Relaxed structures from a DFT study of In on Ru's site at the coherent twin boundary on (10-11) in Ru (P63/mmc)

They can include metastable forms and reference structures, such as a clean host or a free molecule. Learned potentials proposed many of the starting structures, and made any amorphous part.

A guest at one site (InRu251), relaxed in r2SCAN:
252
Lattice="0 -9.7272 0 9.465 4.8636 0 0 0 37.0777" pbc="T T T"
Ru 0 -4.647 0.795
Ru 2.705 -4.647 0.795
Ru 5.409 -4.648 0.794
Ru 8.113 -4.646 0.795
Ru 1.352 0.216 0.795
Ru 4.056 0.217 0.795
Ru 6.76 0.216 0.794
Ru 0 -7.266 1.135
Ru 2.704 -7.266 1.135
Ru 1.352 -2.405 1.135
Ru 4.057 -2.404 1.138
Ru 6.76 -2.401 1.134
Ru 5.409 2.462 1.134
Ru 8.113 2.459 1.138
Ru 1.352 -5.774 2.842
Ru 4.058 -5.769 2.842
Ru 6.759 -5.772 2.844
Ru 0 -0.91 2.837
Ru 2.704 -0.91 2.837
Ru 5.41 -0.909 2.844
Ru 8.111 -0.906 2.842
Ru 1.352 -8.392 3.19
Ru 2.706 -3.53 3.184
Ru 5.411 -3.526 3.186
Ru 8.11 -3.532 3.187
Ru 4.059 1.332 3.187
Ru 6.758 1.337 3.186
Ru 9.463 1.333 3.184
Ru 2.708 -6.914 4.905
Ru 5.409 -6.91 4.909
Ru 9.461 -2.051 4.905
Ru 1.352 -2.043 4.91
Ru 4.059 -2.04 4.908
Ru 6.76 -2.046 4.909
Ru 8.11 2.823 4.908
Ru 1.352 -4.655 5.244
Ru 4.045 -4.663 5.234
Ru 6.762 -4.659 5.23
Ru 9.451 -4.671 5.216
Ru 2.719 0.192 5.216
Ru 5.407 0.205 5.23
Ru 8.124 0.201 5.234
Ru 1.352 -8.079 6.862
Ru 2.706 -3.16 6.938
Ru 5.41 -3.173 6.935
Ru 8.118 -3.171 6.932
Ru 4.052 1.693 6.932
Ru 6.759 1.691 6.935
Ru 9.464 1.704 6.938
Ru 5.412 -5.751 7.322
Ru 2.762 -5.72 7.257
Ru 1.352 -0.877 7.341
Ru 4.062 -0.895 7.312
Ru 6.757 -0.887 7.322
Ru 9.408 -0.857 7.257
Ru 8.107 3.969 7.312
In 1.352 -6.91 9.217
Ru 4.09 -6.941 9.217
Ru 9.451 -4.385 9.217
Ru 4.056 -4.326 9.217
Ru 6.761 -4.326 9.217
Ru 1.352 -4.223 9.217
Ru 2.725 -2.077 9.217
Ru 5.41 -2.078 9.217
Ru 8.079 -2.077 9.217
Ru 2.718 0.479 9.217
Ru 5.409 0.538 9.217
Ru 8.113 0.538 9.217
Ru 6.759 2.786 9.217
Ru 9.444 2.787 9.217
Ru 5.412 -5.751 11.111
Ru 1.352 -0.877 11.092
Ru 4.062 -0.895 11.121
Ru 6.757 -0.887 11.111
Ru 8.107 3.969 11.121
Ru 2.762 -5.72 11.177
Ru 9.408 -0.857 11.177
Ru 2.706 -3.16 11.495
Ru 5.41 -3.173 11.499
Ru 8.118 -3.171 11.501
Ru 4.052 1.693 11.501
Ru 6.759 1.691 11.499
Ru 9.464 1.704 11.495
Ru 1.352 -8.079 11.571
Ru 1.352 -4.655 13.189
Ru 4.045 -4.663 13.199
Ru 6.762 -4.659 13.203
Ru 9.451 -4.671 13.218
Ru 2.719 0.192 13.218
Ru 5.407 0.205 13.203
Ru 8.124 0.201 13.199
Ru 2.708 -6.914 13.529
Ru 5.409 -6.91 13.524
Ru 9.461 -2.051 13.529
Ru 1.352 -2.043 13.524
Ru 4.059 -2.04 13.526
Ru 6.76 -2.046 13.524
Ru 8.11 2.823 13.526
Ru 1.352 -8.392 15.244
Ru 2.706 -3.53 15.249
Ru 5.411 -3.526 15.248
Ru 8.11 -3.532 15.246
Ru 4.059 1.332 15.246
Ru 6.758 1.337 15.248
Ru 9.463 1.333 15.249
Ru 1.352 -5.774 15.592
Ru 4.058 -5.769 15.592
Ru 6.759 -5.772 15.59
Ru 0 -0.91 15.596
Ru 2.704 -0.91 15.596
Ru 5.41 -0.909 15.59
Ru 8.111 -0.906 15.592
Ru 0 -7.266 17.298
Ru 2.704 -7.266 17.298
Ru 1.352 -2.405 17.299
Ru 4.057 -2.404 17.296
Ru 6.76 -2.401 17.299
Ru 5.409 2.462 17.299
Ru 8.113 2.459 17.296
Ru 0 -4.647 17.639
Ru 2.705 -4.647 17.639
Ru 5.409 -4.648 17.639
Ru 8.113 -4.646 17.639
Ru 1.352 0.216 17.639
Ru 4.056 0.217 17.639
Ru 6.76 0.216 17.639
Ru 4.057 -6.138 19.349
Ru 8.112 -1.274 19.349
Ru 1.352 -6.137 19.35
Ru 6.761 -6.137 19.352
Ru 0.001 -1.275 19.352
Ru 2.704 -1.275 19.352
Ru 5.408 -1.273 19.352
Ru 0 -8.383 19.691
Ru 1.352 -3.519 19.691
Ru 4.057 -3.518 19.691
Ru 6.76 -3.518 19.692
Ru 2.705 1.345 19.691
Ru 5.409 1.346 19.692
Ru 8.113 1.345 19.691
Ru 0.001 -5.012 21.398
Ru 2.704 -5.012 21.398
Ru 5.408 -5.013 21.398
Ru 8.112 -5.013 21.396
Ru 1.352 -0.15 21.397
Ru 4.057 -0.15 21.396
Ru 6.761 -0.15 21.398
Ru 1.352 -7.255 21.743
Ru 4.056 -7.256 21.743
Ru 0 -2.391 21.744
Ru 2.705 -2.391 21.744
Ru 5.409 -2.392 21.744
Ru 8.114 -2.392 21.743
Ru 6.761 2.472 21.744
Ru 0.001 -8.741 23.463
Ru 1.352 -3.878 23.462
Ru 4.057 -3.878 23.463
Ru 6.761 -3.878 23.463
Ru 2.704 0.986 23.463
Ru 5.408 0.986 23.463
Ru 8.113 0.986 23.463
Ru 0 -6.124 23.783
Ru 2.705 -6.124 23.783
Ru 5.409 -6.124 23.783
Ru 1.352 -1.261 23.783
Ru 4.056 -1.26 23.783
Ru 6.76 -1.261 23.783
Ru 8.113 3.604 23.783
Ru 1.352 -7.614 25.48
Ru 4.057 -7.614 25.481
Ru 5.408 -2.75 25.48
Ru 8.113 -2.75 25.481
Ru 0 -2.75 25.481
Ru 2.704 -2.75 25.481
Ru 6.761 2.113 25.48
Ru 1.352 -5.036 25.87
Ru 4.056 -5.036 25.871
Ru 6.761 -5.036 25.87
Ru 0 -0.172 25.871
Ru 2.704 -0.172 25.871
Ru 5.409 -0.172 25.87
Ru 8.113 -0.172 25.871
Ru 1.352 -8.706 27.756
Ru 0 -6.466 27.756
Ru 2.704 -6.466 27.756
Ru 5.408 -6.465 27.756
Ru 0 -3.842 27.756
Ru 2.704 -3.842 27.756
Ru 5.409 -3.842 27.756
Ru 8.113 -3.842 27.756
Ru 1.352 -1.603 27.756
Ru 4.056 -1.602 27.756
Ru 6.761 -1.602 27.756
Ru 4.056 1.022 27.756
Ru 6.76 1.022 27.756
Ru 8.113 3.262 27.756
Ru 1.352 -5.036 29.641
Ru 4.056 -5.036 29.64
Ru 6.761 -5.036 29.641
Ru 0 -0.172 29.64
Ru 2.704 -0.172 29.64
Ru 5.409 -0.172 29.641
Ru 8.113 -0.172 29.64
Ru 1.352 -7.614 30.031
Ru 4.057 -7.614 30.031
Ru 5.408 -2.75 30.031
Ru 8.113 -2.75 30.031
Ru 0 -2.75 30.03
Ru 2.704 -2.75 30.03
Ru 6.761 2.113 30.031
Ru 0 -6.124 31.728
Ru 2.705 -6.124 31.728
Ru 5.409 -6.124 31.728
Ru 1.352 -1.261 31.728
Ru 4.056 -1.26 31.728
Ru 6.76 -1.261 31.728
Ru 8.113 3.604 31.728
Ru 0.001 -8.741 32.048
Ru 1.352 -3.878 32.049
Ru 4.057 -3.878 32.049
Ru 6.761 -3.878 32.048
Ru 2.704 0.986 32.048
Ru 5.408 0.986 32.048
Ru 8.113 0.986 32.049
Ru 1.352 -7.255 33.768
Ru 4.056 -7.256 33.768
Ru 0 -2.391 33.767
Ru 2.705 -2.391 33.767
Ru 5.409 -2.392 33.767
Ru 8.114 -2.392 33.768
Ru 6.761 2.472 33.767
Ru 0.001 -5.012 34.113
Ru 2.704 -5.012 34.113
Ru 5.408 -5.013 34.114
Ru 8.112 -5.013 34.115
Ru 1.352 -0.15 34.114
Ru 4.057 -0.15 34.115
Ru 6.761 -0.15 34.114
Ru 0 -8.383 35.82
Ru 1.352 -3.519 35.82
Ru 4.057 -3.518 35.82
Ru 6.76 -3.518 35.819
Ru 2.705 1.345 35.82
Ru 5.409 1.346 35.819
Ru 8.113 1.345 35.82
Ru 1.352 -6.137 36.161
Ru 4.057 -6.138 36.162
Ru 6.761 -6.137 36.159
Ru 0.001 -1.275 36.159
Ru 2.704 -1.275 36.159
Ru 5.408 -1.273 36.159
Ru 8.112 -1.274 36.162

A guest at one site (InRu251), relaxed in r2SCAN:
252
Lattice="0 -9.7272 0 9.465 4.8636 0 0 0 37.0777" pbc="T T T"
Ru 0 -4.648 0.793
Ru 2.704 -4.648 0.795
Ru 5.409 -4.648 0.793
Ru 8.113 -4.647 0.791
Ru 1.352 0.217 0.793
Ru 4.057 0.217 0.793
Ru 6.761 0.216 0.791
Ru 0 -7.266 1.134
Ru 2.704 -7.264 1.136
Ru 1.353 -2.405 1.133
Ru 4.056 -2.405 1.133
Ru 6.761 -2.404 1.133
Ru 5.409 2.461 1.134
Ru 8.112 2.46 1.133
Ru 1.35 -5.776 2.835
Ru 4.059 -5.776 2.835
Ru 6.761 -5.774 2.84
Ru 2.704 -0.901 2.845
Ru 5.411 -0.911 2.839
Ru 8.112 -0.91 2.84
Ru 9.463 3.953 2.839
Ru 1.35 -8.397 3.184
Ru 2.704 -3.525 3.19
Ru 5.41 -3.534 3.183
Ru 8.112 -3.528 3.187
Ru 4.059 1.33 3.184
Ru 6.762 1.335 3.187
Ru 9.464 1.33 3.183
Ru -0.001 -6.911 4.916
Ru 2.704 -6.898 4.908
Ru 5.409 -6.911 4.916
Ru 1.346 -2.048 4.892
Ru 4.063 -2.048 4.892
Ru 6.759 -2.044 4.903
Ru 8.115 2.819 4.903
Ru 1.348 -4.659 5.222
Ru 4.06 -4.659 5.222
Ru 6.765 -4.659 5.229
Ru 9.462 -4.662 5.221
Ru 2.704 0.202 5.23
Ru 5.411 0.201 5.221
Ru 8.108 0.205 5.229
Ru 1.338 -8.013 6.895
Ru 2.704 -3.168 6.92
Ru 5.414 -3.18 6.933
Ru 8.12 -3.17 6.943
Ru 4.071 1.714 6.895
Ru 6.753 1.694 6.943
Ru 9.459 1.684 6.933
Ru 2.704 -5.752 7.319
Ru 5.41 -5.738 7.323
Ru 1.332 -0.942 7.262
Ru 4.076 -0.942 7.262
Ru 6.759 -0.887 7.321
Ru 9.463 -0.874 7.323
Ru 8.114 3.977 7.321
Ru 1.343 -6.884 9.217
Ru 4.065 -6.884 9.217
Ru 1.335 -4.309 9.217
Ru 4.073 -4.309 9.217
Ru 6.765 -4.299 9.217
Ru 9.394 -4.307 9.217
Ru 0.008 -2.061 9.217
Ru 2.704 -2.14 9.217
Ru 5.401 -2.061 9.217
Ru 8.106 -2.056 9.217
In 2.704 0.541 9.217
Ru 5.479 0.557 9.217
Ru 8.109 0.565 9.217
Ru 6.767 2.807 9.217
Ru 2.704 -5.752 11.114
Ru 5.41 -5.738 11.11
Ru 6.759 -0.887 11.112
Ru 9.463 -0.874 11.11
Ru 8.114 3.977 11.112
Ru 1.332 -0.942 11.172
Ru 4.076 -0.942 11.172
Ru 1.338 -8.013 11.538
Ru 2.704 -3.168 11.514
Ru 5.414 -3.18 11.5
Ru 8.12 -3.17 11.49
Ru 4.071 1.714 11.538
Ru 6.753 1.694 11.49
Ru 9.459 1.684 11.5
Ru 1.348 -4.659 13.211
Ru 4.06 -4.659 13.211
Ru 6.765 -4.659 13.204
Ru 9.462 -4.662 13.212
Ru 2.704 0.202 13.203
Ru 5.411 0.201 13.212
Ru 8.108 0.205 13.204
Ru -0.001 -6.911 13.517
Ru 2.704 -6.898 13.526
Ru 5.409 -6.911 13.517
Ru 1.346 -2.048 13.541
Ru 4.063 -2.048 13.541
Ru 6.759 -2.044 13.53
Ru 8.115 2.819 13.53
Ru 1.35 -8.397 15.25
Ru 2.704 -3.525 15.243
Ru 8.112 -3.528 15.247
Ru 4.059 1.33 15.25
Ru 6.762 1.335 15.247
Ru 5.41 -3.534 15.25
Ru 9.464 1.33 15.25
Ru 1.35 -5.776 15.598
Ru 4.059 -5.776 15.598
Ru 6.761 -5.774 15.594
Ru 2.704 -0.901 15.589
Ru 5.411 -0.911 15.594
Ru 8.112 -0.91 15.594
Ru 9.463 3.953 15.594
Ru 0 -7.266 17.299
Ru 2.704 -7.264 17.297
Ru 1.353 -2.405 17.3
Ru 4.056 -2.405 17.3
Ru 6.761 -2.404 17.3
Ru 5.409 2.461 17.299
Ru 8.112 2.46 17.3
Ru 0 -4.648 17.64
Ru 2.704 -4.648 17.639
Ru 5.409 -4.648 17.64
Ru 8.113 -4.647 17.642
Ru 1.352 0.217 17.641
Ru 4.057 0.217 17.641
Ru 6.761 0.216 17.642
Ru 1.352 -6.139 19.353
Ru 4.057 -6.139 19.353
Ru 6.761 -6.137 19.353
Ru 0.001 -1.275 19.352
Ru 2.704 -1.273 19.35
Ru 5.408 -1.275 19.352
Ru 8.113 -1.274 19.353
Ru -0.001 -8.383 19.691
Ru 1.352 -3.519 19.693
Ru 4.056 -3.519 19.693
Ru 6.761 -3.519 19.694
Ru 2.704 1.345 19.692
Ru 5.409 1.345 19.691
Ru 8.113 1.345 19.694
Ru 0 -5.014 21.398
Ru 2.704 -5.012 21.398
Ru 5.408 -5.014 21.398
Ru 8.113 -5.014 21.398
Ru 1.351 -0.151 21.398
Ru 4.057 -0.151 21.398
Ru 6.76 -0.15 21.398
Ru 1.353 -7.256 21.745
Ru 4.055 -7.256 21.745
Ru 0 -2.392 21.744
Ru 2.704 -2.392 21.744
Ru 5.409 -2.392 21.744
Ru 8.113 -2.392 21.745
Ru 6.761 2.471 21.745
Ru 0 -8.742 23.463
Ru 1.352 -3.878 23.463
Ru 4.056 -3.878 23.463
Ru 6.761 -3.878 23.463
Ru 2.704 0.986 23.464
Ru 5.408 0.985 23.463
Ru 8.113 0.985 23.463
Ru 0 -6.124 23.784
Ru 2.704 -6.125 23.783
Ru 5.409 -6.124 23.784
Ru 1.352 -1.261 23.784
Ru 4.056 -1.261 23.784
Ru 6.761 -1.261 23.784
Ru 8.113 3.603 23.784
Ru 1.352 -7.614 25.481
Ru 4.057 -7.614 25.481
Ru 0 -2.751 25.481
Ru 2.704 -2.751 25.481
Ru 5.408 -2.751 25.481
Ru 8.113 -2.751 25.481
Ru 6.761 2.113 25.481
Ru 1.352 -5.036 25.871
Ru 4.056 -5.036 25.871
Ru 6.761 -5.036 25.871
Ru 0 -0.173 25.871
Ru 2.704 -0.173 25.871
Ru 5.409 -0.173 25.871
Ru 8.113 -0.173 25.871
Ru 1.352 -8.706 27.756
Ru 0 -6.466 27.756
Ru 2.704 -6.466 27.756
Ru 5.408 -6.466 27.756
Ru 0 -3.842 27.756
Ru 2.704 -3.843 27.756
Ru 5.409 -3.842 27.756
Ru 8.113 -3.843 27.756
Ru 1.353 -1.602 27.756
Ru 4.056 -1.602 27.756
Ru 6.761 -1.603 27.756
Ru 4.057 1.021 27.756
Ru 6.76 1.021 27.756
Ru 8.112 3.261 27.756
Ru 1.352 -5.036 29.64
Ru 4.056 -5.036 29.64
Ru 6.761 -5.036 29.64
Ru 0 -0.173 29.64
Ru 2.704 -0.173 29.64
Ru 5.409 -0.173 29.64
Ru 8.113 -0.173 29.64
Ru 1.352 -7.614 30.03
Ru 4.057 -7.614 30.03
Ru 0 -2.751 30.03
Ru 2.704 -2.751 30.03
Ru 5.408 -2.751 30.03
Ru 8.113 -2.751 30.03
Ru 6.761 2.113 30.03
Ru 0 -6.124 31.728
Ru 2.704 -6.125 31.728
Ru 5.409 -6.124 31.728
Ru 1.352 -1.261 31.727
Ru 4.056 -1.261 31.727
Ru 6.761 -1.261 31.727
Ru 8.113 3.603 31.727
Ru 0 -8.742 32.048
Ru 1.352 -3.878 32.048
Ru 4.056 -3.878 32.048
Ru 6.761 -3.878 32.048
Ru 2.704 0.986 32.048
Ru 5.408 0.985 32.048
Ru 8.113 0.985 32.048
Ru 1.353 -7.256 33.766
Ru 4.055 -7.256 33.766
Ru 0 -2.392 33.767
Ru 2.704 -2.392 33.768
Ru 5.409 -2.392 33.767
Ru 8.113 -2.392 33.766
Ru 6.761 2.471 33.766
Ru 0 -5.014 34.113
Ru 2.704 -5.012 34.114
Ru 5.408 -5.014 34.113
Ru 8.113 -5.014 34.113
Ru 1.351 -0.151 34.113
Ru 4.057 -0.151 34.113
Ru 6.76 -0.15 34.113
Ru -0.001 -8.383 35.82
Ru 1.352 -3.519 35.818
Ru 4.056 -3.519 35.818
Ru 6.761 -3.519 35.817
Ru 2.704 1.345 35.819
Ru 5.409 1.345 35.82
Ru 8.113 1.345 35.817
Ru 1.352 -6.139 36.159
Ru 4.057 -6.139 36.159
Ru 6.761 -6.137 36.158
Ru 0.001 -1.275 36.159
Ru 2.704 -1.273 36.161
Ru 5.408 -1.275 36.159
Ru 8.113 -1.274 36.158

A guest at one site (InRu251), relaxed in r2SCAN:
252
Lattice="0 -9.7272 0 9.465 4.8636 0 0 0 37.0777" pbc="T T T"
Ru 2.704 -4.648 0.793
Ru 5.41 -4.645 0.793
Ru 8.111 -4.648 0.795
Ru 1.352 0.214 0.79
Ru 4.056 0.214 0.79
Ru 6.762 0.216 0.795
Ru 9.463 0.218 0.793
Ru 2.704 -7.262 1.136
Ru 1.35 -2.405 1.13
Ru 4.058 -2.405 1.13
Ru 6.761 -2.4 1.132
Ru 9.462 -2.404 1.133
Ru 5.412 2.46 1.133
Ru 8.112 2.463 1.132
Ru 1.348 -5.782 2.832
Ru 4.06 -5.782 2.832
Ru 6.763 -5.771 2.842
Ru 2.704 -0.906 2.839
Ru 5.411 -0.903 2.841
Ru 8.111 -0.908 2.842
Ru 9.462 3.96 2.841
Ru 1.342 -8.402 3.179
Ru 0.008 -3.534 3.188
Ru 2.704 -3.523 3.198
Ru 5.4 -3.534 3.188
Ru 8.116 -3.526 3.188
Ru 4.066 1.325 3.179
Ru 6.757 1.338 3.188
Ru 0.001 -6.911 4.919
Ru 2.704 -6.947 4.863
Ru 5.407 -6.911 4.919
Ru 1.346 -2.033 4.912
Ru 4.063 -2.033 4.912
Ru 6.762 -2.045 4.912
Ru 8.112 2.819 4.912
Ru 6.756 -4.663 5.232
Ru 9.456 -4.665 5.226
Ru 1.316 -4.639 5.185
Ru 4.092 -4.639 5.185
Ru 2.704 0.213 5.241
Ru 5.417 0.199 5.226
Ru 8.117 0.201 5.232
Ru 1.331 -8.076 6.927
Ru 0.004 -3.169 6.938
Ru 5.405 -3.169 6.938
Ru 8.102 -3.171 6.937
Ru 2.704 -3.043 6.924
Ru 4.077 1.652 6.927
Ru 6.772 1.692 6.937
In 2.704 -5.665 7.311
Ru 5.472 -5.743 7.326
Ru 1.339 -0.875 7.335
Ru 4.07 -0.875 7.335
Ru 6.767 -0.885 7.333
Ru 9.401 -0.88 7.326
Ru 8.107 3.979 7.333
Ru 0 -9.188 9.226
Ru 1.35 -6.963 9.241
Ru 4.058 -6.963 9.241
Ru 6.756 -4.319 9.233
Ru 2.704 -2.068 9.228
Ru 5.421 -2.062 9.222
Ru 8.112 -2.084 9.223
Ru 5.408 0.539 9.226
Ru 8.117 0.545 9.233
Ru 2.704 0.55 9.248
Ru 6.761 2.78 9.223
Ru 9.453 2.801 9.222
Ru 1.325 -4.275 9.329
Ru 4.084 -4.275 9.329
Ru 0 -5.76 11.12
Ru 5.408 -5.76 11.12
Ru 2.704 -5.746 11.108
Ru 1.347 -0.89 11.114
Ru 4.062 -0.89 11.114
Ru 6.758 -0.89 11.118
Ru 8.116 3.973 11.118
Ru 1.348 -8.044 11.51
Ru 0 -3.182 11.491
Ru 2.704 -3.171 11.498
Ru 5.409 -3.182 11.491
Ru 8.114 -3.172 11.508
Ru 4.061 1.683 11.51
Ru 6.759 1.691 11.508
Ru 1.351 -4.666 13.207
Ru 4.058 -4.666 13.207
Ru 6.758 -4.662 13.203
Ru 9.462 -4.666 13.207
Ru 2.704 0.208 13.199
Ru 5.412 0.197 13.207
Ru 8.116 0.202 13.203
Ru 2.704 -6.908 13.521
Ru 5.41 -6.913 13.526
Ru 1.35 -2.045 13.528
Ru 4.059 -2.045 13.528
Ru 6.763 -2.045 13.528
Ru 9.464 -2.049 13.526
Ru 8.111 2.819 13.528
Ru 1.352 -8.396 15.244
Ru 0 -3.532 15.244
Ru 2.704 -3.531 15.242
Ru 5.408 -3.532 15.244
Ru 8.112 -3.533 15.245
Ru 4.056 1.332 15.244
Ru 6.761 1.33 15.245
Ru 1.353 -5.774 15.592
Ru 4.056 -5.774 15.592
Ru 6.76 -5.774 15.591
Ru 0.001 -0.911 15.589
Ru 2.704 -0.911 15.586
Ru 5.408 -0.911 15.589
Ru 8.113 -0.91 15.591
Ru 0.001 -7.269 17.296
Ru 2.704 -7.268 17.295
Ru 1.352 -2.406 17.295
Ru 4.056 -2.406 17.295
Ru 6.761 -2.405 17.296
Ru 5.408 2.458 17.296
Ru 8.113 2.459 17.296
Ru -0.001 -4.65 17.636
Ru 2.704 -4.65 17.637
Ru 5.409 -4.65 17.636
Ru 8.113 -4.65 17.638
Ru 1.353 0.214 17.637
Ru 4.056 0.214 17.637
Ru 6.761 0.214 17.638
Ru 1.352 -6.14 19.348
Ru 4.057 -6.14 19.348
Ru 6.761 -6.139 19.349
Ru 0 -1.276 19.349
Ru 2.704 -1.275 19.349
Ru 5.408 -1.276 19.349
Ru 8.113 -1.276 19.349
Ru 0 -8.384 19.689
Ru 1.353 -3.52 19.69
Ru 4.056 -3.52 19.69
Ru 6.761 -3.52 19.69
Ru 2.704 1.343 19.689
Ru 5.409 1.343 19.689
Ru 8.113 1.344 19.69
Ru 0 -5.015 21.394
Ru 2.704 -5.015 21.395
Ru 5.408 -5.015 21.394
Ru 8.113 -5.015 21.395
Ru 1.352 -0.151 21.394
Ru 4.056 -0.151 21.394
Ru 6.761 -0.151 21.395
Ru 1.352 -7.257 21.741
Ru 4.056 -7.257 21.741
Ru 0 -2.393 21.741
Ru 2.704 -2.394 21.74
Ru 5.409 -2.393 21.741
Ru 8.113 -2.393 21.742
Ru 6.76 2.47 21.742
Ru 0 -8.742 23.46
Ru 1.352 -3.878 23.46
Ru 4.056 -3.878 23.46
Ru 6.761 -3.879 23.46
Ru 2.704 0.985 23.461
Ru 5.408 0.985 23.46
Ru 8.112 0.985 23.46
Ru 0 -6.125 23.78
Ru 2.704 -6.125 23.781
Ru 5.409 -6.125 23.78
Ru 1.352 -1.261 23.781
Ru 4.056 -1.261 23.781
Ru 6.76 -1.261 23.781
Ru 8.113 3.602 23.781
Ru 1.352 -7.614 25.478
Ru 4.056 -7.614 25.478
Ru 0 -2.751 25.478
Ru 2.704 -2.751 25.478
Ru 5.408 -2.751 25.478
Ru 8.113 -2.751 25.478
Ru 6.761 2.113 25.478
Ru 1.352 -5.036 25.868
Ru 4.056 -5.036 25.868
Ru 6.76 -5.037 25.869
Ru 0 -0.173 25.868
Ru 2.704 -0.174 25.868
Ru 5.409 -0.173 25.868
Ru 8.113 -0.173 25.869
Ru 1.352 -8.706 27.753
Ru 0 -6.466 27.753
Ru 2.704 -6.466 27.754
Ru 5.408 -6.466 27.753
Ru 0 -3.842 27.753
Ru 2.704 -3.842 27.754
Ru 5.408 -3.842 27.753
Ru 8.113 -3.842 27.753
Ru 1.352 -1.602 27.753
Ru 4.057 -1.602 27.753
Ru 6.761 -1.602 27.753
Ru 4.057 1.021 27.753
Ru 6.761 1.022 27.753
Ru 8.113 3.261 27.753
Ru 1.352 -5.036 29.638
Ru 4.056 -5.036 29.638
Ru 6.761 -5.036 29.638
Ru 0 -0.172 29.638
Ru 2.704 -0.173 29.638
Ru 5.408 -0.172 29.638
Ru 8.113 -0.173 29.638
Ru 1.352 -7.614 30.028
Ru 4.056 -7.614 30.028
Ru 0 -2.75 30.028
Ru 2.704 -2.752 30.029
Ru 5.409 -2.75 30.028
Ru 8.113 -2.751 30.028
Ru 6.761 2.113 30.028
Ru 0 -6.124 31.727
Ru 2.704 -6.124 31.726
Ru 5.408 -6.124 31.727
Ru 1.352 -1.26 31.725
Ru 4.057 -1.26 31.725
Ru 6.761 -1.261 31.725
Ru 8.113 3.603 31.725
Ru 0 -8.741 32.047
Ru 1.353 -3.877 32.046
Ru 4.056 -3.877 32.046
Ru 6.761 -3.878 32.046
Ru 2.704 0.986 32.046
Ru 5.409 0.986 32.047
Ru 8.113 0.986 32.046
Ru 1.352 -7.256 33.765
Ru 4.057 -7.256 33.765
Ru 0 -2.391 33.766
Ru 2.704 -2.392 33.765
Ru 5.409 -2.391 33.766
Ru 8.113 -2.392 33.765
Ru 6.761 2.472 33.765
Ru 2.704 -5.012 34.112
Ru 5.41 -5.014 34.113
Ru 8.113 -5.013 34.111
Ru 1.352 -0.15 34.111
Ru 4.057 -0.15 34.111
Ru 6.761 -0.15 34.111
Ru 9.464 -0.15 34.113
Ru 0 -8.382 35.818
Ru 1.352 -3.519 35.817
Ru 4.057 -3.519 35.817
Ru 6.762 -3.519 35.817
Ru 2.704 1.344 35.818
Ru 5.409 1.346 35.818
Ru 8.112 1.345 35.817
Ru 1.352 -6.138 36.159
Ru 4.056 -6.138 36.159
Ru 6.761 -6.137 36.157
Ru 0 -1.275 36.16
Ru 2.704 -1.276 36.157
Ru 5.408 -1.275 36.16
Ru 8.113 -1.273 36.157
